Relaxed structures from a DFT study of SiH2Cl adsorbed on Si-terminated Mo3Si(110)

They can include metastable forms and reference structures, such as a clean host or a free molecule. Learned potentials proposed many of the starting structures, and made any amorphous part.

A slab (ClH2Mo48Si25), relaxed in rev-vdW-DF2 with the first 32 atoms held:
76
Lattice="11.9807 0 0 -3.9936 11.2955 0 0 0 22.5" pbc="T T F"
Si 5.99 0 6
Si 9.984 1.412 6
Si 1.997 2.824 6
Si 5.99 4.236 6
Si -1.997 5.648 6
Si 1.997 7.06 6
Si 5.99 8.472 6
Si -1.997 9.884 6
Mo 0.499 0.706 6.865
Mo 3.494 0.706 6.865
Mo -0.499 3.53 6.865
Mo 8.486 3.53 6.865
Mo 4.493 6.354 6.865
Mo 7.488 6.354 6.865
Mo 0.499 9.178 6.865
Mo 3.494 9.178 6.865
Mo 7.987 0.706 7.729
Mo 5.99 2.118 7.729
Mo 3.994 3.53 7.729
Mo 1.997 4.942 7.729
Mo 0 6.354 7.729
Mo -1.997 7.766 7.729
Mo 7.987 9.178 7.729
Mo 5.99 10.589 7.729
Mo 1.498 2.118 8.594
Mo 10.483 2.118 8.594
Mo 6.489 4.942 8.594
Mo 9.485 4.942 8.594
Mo 2.496 7.766 8.594
Mo 5.491 7.766 8.594
Mo -1.498 10.589 8.594
Mo 1.498 10.589 8.594
Si 0.008 0.009 9.443
Si 3.99 1.392 9.444
Si 7.999 2.829 9.438
Si -0.005 4.226 9.429
Si 3.998 5.657 9.427
Si 7.976 7.055 9.439
Si 0.005 8.494 9.445
Si 3.991 9.872 9.441
Mo 9.457 0.608 10.315
Mo 6.573 0.768 10.321
Mo 5.433 3.435 10.314
Mo 2.559 3.613 10.319
Mo 1.436 6.272 10.317
Mo -1.438 6.448 10.312
Mo -2.579 9.121 10.324
Mo 6.537 9.279 10.306
Mo 9.995 3.552 11.14
Mo 5.98 6.332 11.141
Mo 1.997 0.708 11.177
Mo 0.01 2.121 11.157
Mo 7.987 4.941 11.154
Mo 3.986 7.763 11.155
Mo 1.997 9.181 11.176
Mo 0.002 10.594 11.174
Mo 4.46 2.046 12.116
Mo 7.542 2.193 12.091
Mo 0.456 4.883 12.104
Mo 3.54 5.005 12.102
Mo 8.421 7.689 12.088
Mo -0.47 7.833 12.116
Mo 4.47 10.466 12.214
Mo 7.521 10.698 12.257
Si 9.929 1.422 12.649
Si 6.037 8.462 12.639
Si 6.064 0.061 12.715
Si 2.047 2.889 12.69
Si 5.944 4.167 12.686
Si -1.953 5.717 12.681
Si 1.946 6.998 12.689
Si -2.061 9.816 12.709
H 7.407 10.637 14.1
Si 5.74 10.606 14.375
H 9.718 0.419 15.384
Cl 5.846 8.904 15.683

A slab (ClH2Mo48Si25), relaxed in rev-vdW-DF2 with the first 32 atoms held:
76
Lattice="11.9807 0 0 -3.9936 11.2955 0 0 0 22.5" pbc="T T F"
Si 5.99 0 6
Si 9.984 1.412 6
Si 1.997 2.824 6
Si 5.99 4.236 6
Si -1.997 5.648 6
Si 1.997 7.06 6
Si 5.99 8.472 6
Si -1.997 9.884 6
Mo 0.499 0.706 6.865
Mo 3.494 0.706 6.865
Mo -0.499 3.53 6.865
Mo 8.486 3.53 6.865
Mo 4.493 6.354 6.865
Mo 7.488 6.354 6.865
Mo 0.499 9.178 6.865
Mo 3.494 9.178 6.865
Mo 7.987 0.706 7.729
Mo 5.99 2.118 7.729
Mo 3.994 3.53 7.729
Mo 1.997 4.942 7.729
Mo 0 6.354 7.729
Mo -1.997 7.766 7.729
Mo 7.987 9.178 7.729
Mo 5.99 10.589 7.729
Mo 1.498 2.118 8.594
Mo 10.483 2.118 8.594
Mo 6.489 4.942 8.594
Mo 9.485 4.942 8.594
Mo 2.496 7.766 8.594
Mo 5.491 7.766 8.594
Mo -1.498 10.589 8.594
Mo 1.498 10.589 8.594
Si 3.988 1.399 9.43
Si 8.001 2.829 9.439
Si -0.01 4.216 9.438
Si 3.994 5.65 9.439
Si 7.977 7.046 9.438
Si -0.001 8.488 9.439
Si 3.984 9.868 9.438
Si 0.003 0.011 9.455
Mo 9.455 0.6 10.316
Mo 6.551 0.787 10.313
Mo 5.44 3.443 10.31
Mo 1.428 6.279 10.312
Mo -1.44 6.437 10.312
Mo -2.588 9.117 10.32
Mo 6.537 9.249 10.29
Mo 2.543 3.6 10.351
Mo 2.018 0.7 11.128
Mo 0.003 2.12 11.176
Mo 9.985 3.529 11.154
Mo 7.985 4.936 11.16
Mo 5.985 6.349 11.163
Mo 3.99 7.756 11.163
Mo 1.995 9.174 11.162
Mo 0.008 10.588 11.156
Mo 4.461 2.064 12.092
Mo 7.521 2.182 12.109
Mo 0.461 4.9 12.093
Mo 3.556 5.033 12.087
Mo 8.43 7.686 12.079
Mo -0.457 7.82 12.11
Mo 4.44 10.516 12.086
Mo 7.591 10.743 12.248
Si 6.034 0.063 12.685
Si 9.879 1.359 12.687
Si 5.946 4.172 12.691
Si -1.953 5.705 12.683
Si 1.949 7 12.693
Si 6.056 8.566 12.666
Si -2.021 9.79 12.682
Si 2.063 2.896 12.752
Si 0.67 1.062 13.814
H 7.645 10.814 14.026
H 1.763 0.666 14.757
Cl -0.571 2.168 15.181

A slab (ClH2Mo48Si25), relaxed in rev-vdW-DF2 with the first 32 atoms held:
76
Lattice="11.9807 0 0 -3.9936 11.2955 0 0 0 22.5" pbc="T T F"
Si 5.99 0 6
Si 9.984 1.412 6
Si 1.997 2.824 6
Si 5.99 4.236 6
Si -1.997 5.648 6
Si 1.997 7.06 6
Si 5.99 8.472 6
Si -1.997 9.884 6
Mo 0.499 0.706 6.865
Mo 3.494 0.706 6.865
Mo -0.499 3.53 6.865
Mo 8.486 3.53 6.865
Mo 4.493 6.354 6.865
Mo 7.488 6.354 6.865
Mo 0.499 9.178 6.865
Mo 3.494 9.178 6.865
Mo 7.987 0.706 7.729
Mo 5.99 2.118 7.729
Mo 3.994 3.53 7.729
Mo 1.997 4.942 7.729
Mo 0 6.354 7.729
Mo -1.997 7.766 7.729
Mo 7.987 9.178 7.729
Mo 5.99 10.589 7.729
Mo 1.498 2.118 8.594
Mo 10.483 2.118 8.594
Mo 6.489 4.942 8.594
Mo 9.485 4.942 8.594
Mo 2.496 7.766 8.594
Mo 5.491 7.766 8.594
Mo -1.498 10.589 8.594
Mo 1.498 10.589 8.594
Si 0.011 0.005 9.438
Si 3.988 1.402 9.43
Si 7.992 2.834 9.428
Si -0.012 4.232 9.438
Si 3.999 5.669 9.447
Si 7.98 7.044 9.44
Si 0.006 8.479 9.441
Si 3.99 9.863 9.442
Mo 9.425 0.611 10.313
Mo 6.551 0.788 10.318
Mo 5.428 3.447 10.319
Mo 2.554 3.623 10.313
Mo 1.415 6.294 10.324
Mo -1.456 6.452 10.318
Mo -2.529 9.074 10.302
Mo 6.575 9.237 10.321
Mo 2.005 0.725 11.144
Mo 9.973 3.506 11.139
Mo -0.001 2.117 11.154
Mo 7.978 4.938 11.156
Mo 5.993 6.358 11.18
Mo 3.998 7.771 11.172
Mo 2 9.18 11.174
Mo 0.008 10.589 11.16
Mo 4.448 2.058 12.104
Mo 7.532 2.181 12.103
Mo 0.436 4.862 12.089
Mo 3.524 5.006 12.119
Mo 4.46 10.515 12.112
Mo 7.542 10.664 12.091
Mo 8.476 7.66 12.234
Mo -0.451 7.885 12.246
Si -2.052 9.892 12.633
Si 6.041 0.066 12.69
Si 9.936 1.343 12.681
Si 2.04 2.892 12.685
Si 5.94 4.174 12.69
Si -1.947 5.642 12.65
Si 1.941 6.991 12.705
Si 6.067 8.534 12.717
H -0.538 7.774 14.083
Si -2.201 7.766 14.378
H -2.049 6.711 15.435
Cl -2.232 9.515 15.631

A slab (ClH2Mo48Si25), relaxed in rev-vdW-DF2 with the first 32 atoms held:
76
Lattice="11.9807 0 0 -3.9936 11.2955 0 0 0 22.5" pbc="T T F"
Si 5.99 0 6
Si 9.984 1.412 6
Si 1.997 2.824 6
Si 5.99 4.236 6
Si -1.997 5.648 6
Si 1.997 7.06 6
Si 5.99 8.472 6
Si -1.997 9.884 6
Mo 0.499 0.706 6.865
Mo 3.494 0.706 6.865
Mo -0.499 3.53 6.865
Mo 8.486 3.53 6.865
Mo 4.493 6.354 6.865
Mo 7.488 6.354 6.865
Mo 0.499 9.178 6.865
Mo 3.494 9.178 6.865
Mo 7.987 0.706 7.729
Mo 5.99 2.118 7.729
Mo 3.994 3.53 7.729
Mo 1.997 4.942 7.729
Mo 0 6.354 7.729
Mo -1.997 7.766 7.729
Mo 7.987 9.178 7.729
Mo 5.99 10.589 7.729
Mo 1.498 2.118 8.594
Mo 10.483 2.118 8.594
Mo 6.489 4.942 8.594
Mo 9.485 4.942 8.594
Mo 2.496 7.766 8.594
Mo 5.491 7.766 8.594
Mo -1.498 10.589 8.594
Mo 1.498 10.589 8.594
Si 0.001 0.013 9.436
Si 3.993 1.395 9.436
Si 7.991 2.823 9.437
Si -0.006 4.227 9.425
Si 4.008 5.658 9.439
Si 7.973 7.048 9.437
Si 0.004 8.472 9.419
Si 3.98 9.881 9.449
Mo 9.409 0.632 10.328
Mo 5.46 3.436 10.322
Mo 2.564 3.618 10.316
Mo 1.439 6.267 10.319
Mo -1.439 6.44 10.316
Mo -2.563 9.088 10.315
Mo 6.526 9.275 10.321
Mo 6.564 0.784 10.357
Mo 0.01 2.136 11.144
Mo 1.984 9.139 11.146
Mo -0.045 10.554 11.122
Mo 1.988 0.707 11.151
Mo 9.99 3.545 11.152
Mo 7.99 4.947 11.166
Mo 5.993 6.353 11.163
Mo 3.992 7.759 11.168
Mo 4.418 2.054 12.067
Mo 0.452 4.874 12.102
Mo 3.544 5.004 12.112
Mo 8.444 7.705 12.111
Mo -0.456 7.829 12.101
Mo 7.545 10.671 12.091
Mo 4.442 10.51 12.184
Mo 7.613 2.244 12.251
Si 1.902 11.261 12.631
Si 10 1.362 12.662
Si 2.04 2.891 12.689
Si 5.938 4.178 12.695
Si -1.952 5.713 12.687
Si 1.952 6.985 12.694
Si 6.051 8.535 12.686
Si -2.053 9.817 12.687
H 7.839 2.291 14.095
Si 6.935 0.96 14.399
Cl 4.316 10.708 14.994
H 6.308 1.405 15.676

A slab (ClH2Mo48Si25), relaxed in rev-vdW-DF2 with the first 32 atoms held:
76
Lattice="11.9807 0 0 -3.9936 11.2955 0 0 0 22.5" pbc="T T F"
Si 5.99 0 6
Si 9.984 1.412 6
Si 1.997 2.824 6
Si 5.99 4.236 6
Si -1.997 5.648 6
Si 1.997 7.06 6
Si 5.99 8.472 6
Si -1.997 9.884 6
Mo 0.499 0.706 6.865
Mo 3.494 0.706 6.865
Mo -0.499 3.53 6.865
Mo 8.486 3.53 6.865
Mo 4.493 6.354 6.865
Mo 7.488 6.354 6.865
Mo 0.499 9.178 6.865
Mo 3.494 9.178 6.865
Mo 7.987 0.706 7.729
Mo 5.99 2.118 7.729
Mo 3.994 3.53 7.729
Mo 1.997 4.942 7.729
Mo 0 6.354 7.729
Mo -1.997 7.766 7.729
Mo 7.987 9.178 7.729
Mo 5.99 10.589 7.729
Mo 1.498 2.118 8.594
Mo 10.483 2.118 8.594
Mo 6.489 4.942 8.594
Mo 9.485 4.942 8.594
Mo 2.496 7.766 8.594
Mo 5.491 7.766 8.594
Mo -1.498 10.589 8.594
Mo 1.498 10.589 8.594
Si -0.003 0.019 9.441
Si 3.987 1.404 9.432
Si 8 2.83 9.448
Si -0.005 4.234 9.425
Si 4.009 5.66 9.442
Si 7.976 7.048 9.435
Si 0.009 8.478 9.423
Si 3.998 9.892 9.45
Mo 6.549 0.784 10.302
Mo 5.46 3.436 10.323
Mo 2.559 3.621 10.316
Mo 1.443 6.272 10.318
Mo -1.435 6.441 10.318
Mo -2.559 9.088 10.313
Mo 6.533 9.267 10.312
Mo 9.408 0.643 10.379
Mo 2.001 0.706 11.148
Mo 0.039 2.154 11.136
Mo 9.999 3.56 11.144
Mo -0.013 10.571 11.137
Mo 7.998 4.955 11.163
Mo 5.991 6.357 11.164
Mo 3.996 7.767 11.17
Mo 1.994 9.167 11.156
Mo 4.422 2.035 12.072
Mo 0.458 4.879 12.106
Mo 3.546 5.004 12.112
Mo 8.448 7.706 12.112
Mo -0.448 7.834 12.096
Mo 7.568 10.653 12.068
Mo 7.543 2.212 12.219
Mo 4.373 10.464 12.175
Si 5.975 0.076 12.633
Si 10.103 1.415 12.695
Si 2.053 2.894 12.691
Si 5.94 4.174 12.694
Si -1.948 5.717 12.692
Si 1.955 6.993 12.689
Si 6.058 8.541 12.684
Si -2.038 9.818 12.685
H 7.289 2.239 14.068
Si 8.657 1.409 14.444
Cl 4.226 10.666 14.956
H 8.898 2.022 15.781
